Relaxed structures: Fm-3m Al(111) on P-3m1 HfS2(0001)

12 cells of Al(111) on 7 of HfS2(0001), with [11-2] along [5-4-10]; the film is strained by −1.4% and −1.4% in the plane and +1.3% along its normal. The learned potential PET-MAD placed the film on the substrate, for up to three pairs of terminations. DFT then relaxed up to 6 Å on each side of the interface, with the rest of the substrate held and the rest of the film rigid, and the same atoms of each slab alone.

The strained slab of Fm-3m Al(111) alone (Al72), relaxed in r2SCAN+rVV10:
72
Lattice="-1.8149 9.4306 0 -7.2596 -6.287 0 0 0 25.6" pbc="T T F"
Al -7.275 -4.168 6.976
Al -4.553 -3.644 6.976
Al -6.368 -1.548 6.976
Al -3.645 -1.024 6.976
Al -0.923 -0.501 6.976
Al -8.183 0.547 6.976
Al -5.46 1.071 6.976
Al -2.738 1.595 6.976
Al -7.275 3.167 6.976
Al -4.553 3.691 6.976
Al -1.83 4.215 6.976
Al -3.645 6.31 6.976
Al -5.759 -4.694 9.316
Al -7.574 -2.599 9.316
Al -4.852 -2.075 9.316
Al -2.13 -1.551 9.316
Al -6.667 0.021 9.316
Al -3.945 0.545 9.316
Al -1.222 1.069 9.316
Al -8.482 2.116 9.316
Al -5.759 2.641 9.316
Al -3.037 3.164 9.316
Al -4.852 5.26 9.316
Al -2.13 5.784 9.316
Al -6.972 -5.74 11.637
Al -6.064 -3.12 11.637
Al -3.342 -2.597 11.637
Al -7.879 -1.025 11.637
Al -5.157 -0.501 11.637
Al -2.434 0.023 11.637
Al -6.972 1.595 11.637
Al -4.249 2.119 11.637
Al -1.527 2.643 11.637
Al -6.064 4.215 11.637
Al -3.342 4.738 11.637
Al -2.434 7.358 11.637
Al -7.274 -4.168 13.964
Al -4.552 -3.644 13.964
Al -6.367 -1.549 13.964
Al -3.644 -1.025 13.964
Al -0.922 -0.501 13.964
Al -8.181 0.547 13.964
Al -5.459 1.071 13.964
Al -2.737 1.595 13.964
Al -7.274 3.167 13.964
Al -4.552 3.691 13.964
Al -1.829 4.215 13.964
Al -3.644 6.31 13.964
Al -5.758 -4.697 16.285
Al -7.573 -2.601 16.285
Al -4.851 -2.077 16.285
Al -2.129 -1.553 16.285
Al -6.666 0.019 16.285
Al -3.944 0.542 16.285
Al -1.221 1.066 16.285
Al -8.481 2.114 16.285
Al -5.758 2.638 16.285
Al -3.036 3.162 16.285
Al -4.851 5.258 16.285
Al -2.129 5.782 16.285
Al -6.971 -5.751 18.624
Al -6.064 -3.132 18.624
Al -3.341 -2.608 18.624
Al -7.879 -1.036 18.624
Al -5.156 -0.512 18.624
Al -2.434 0.012 18.624
Al -6.971 1.583 18.624
Al -4.249 2.107 18.624
Al -1.526 2.631 18.624
Al -6.064 4.203 18.624
Al -3.341 4.727 18.624
Al -2.434 7.347 18.624
